Ti3AuAs (Pm-3m)

Ti3AuAs was derived from Ti3AuN (Pm-3m; itself a constructed crystal) by replacing N by As.

Structure relaxed by r2SCAN in the program VASP. Also run on that structure: the hybrid HSE06 (VASP). Relaxed separately: PBEsol (GPAW) and the machine-learned potential MACE-MPA-0.

Computing times, on virtual CPUs of a shared Intel Xeon server
Method | k-points | One run
r2SCAN (VASP) | 9×9×9 | not given
r2SCAN (GPAW) | 9×9×9 | 4.1 min on 8 CPUs
PBEsol (GPAW) | 9×9×9 | 73 s on 2 CPUs
r2SCAN+SOC (VASP) | 9×9×9 | not given
r2SCAN+rVV10 (VASP) | 9×9×9 | not given
HSE06 (VASP) | 8×8×8 | not given
MACE-MPA-0 | n/a | under 1 s on 1 CPU
PBEsol+DMFT (w2dynamics) | 14×14×14 | not given
One run is the wall time to compute the 5-atom cell from scratch, at fixed geometry with those k-points, plus any analysis of its bands, orbitals and charges, which differs between methods. HSE06 (VASP) takes its exact exchange from every second k-point along each axis. DMFT's k-points and times are for primitive cells, which can have fewer atoms, and one run covers its bands and all the iterations of its loop.

A machine-learned potential finds that this structure, once disturbed, distorts and gains at least 470 meV per atom. HSE06 tends to make a metal's bands too wide and its moments too large, so a GGA is often nearer to measurement. The density of states is a broadened average over interpolated bands, and can be 20% or more from the value at the Fermi level itself.

{"space_group": "Pm-3m (No. 221)", "abc_angstrom": [4.622, 4.622, 4.622], "angles": [90, 90, 90], "sites": [["As", "1b", 0.5, 0.5, 0.5], ["Ti", "3c", 0, 0.5, 0.5], ["Au", "1a", 0, 0, 0]]}

At 0 K, optPBE-vdW in the program VASP finds it unstable, with imaginary vibration at the zone centre (down to 123i cm⁻¹).

Formation energy (eV/atom): r2SCAN gives 0.019, PBEsol gives 0.061, MACE-MPA-0 gives 0.071
Volume per atom (Å³): r2SCAN gives 19.75, PBEsol gives 19.38, MACE-MPA-0 gives 19.98
Bulk modulus (GPa): r2SCAN gives 107, PBEsol gives 109, MACE-MPA-0 gives 103
Density of states at E_F (states/eV per atom): r2SCAN gives 0.97, HSE06 gives 0.57, PBEsol gives 1.04
Shear modulus (GPa): r2SCAN gives 33, PBEsol gives 35, MACE-MPA-0 gives 34
Highest phonon at Γ (cm⁻¹): MACE-MPA-0 gives 480

It has no band gap in r2SCAN, and the states at the Fermi level are mainly Ti d. It has none in HSE06 either. Dynamical mean-field theory (PBEsol+DMFT in w2dynamics; U = 4.6 eV and J = 0.57 eV on Ti d; a static U of 2 eV on As p) describes the paramagnet at 600 K. Such results depend on U and J, and some true Mott insulators stay metals. The paramagnet is a Fermi liquid. It has a mass enhancement of 1.5 and no large unscreened d moment.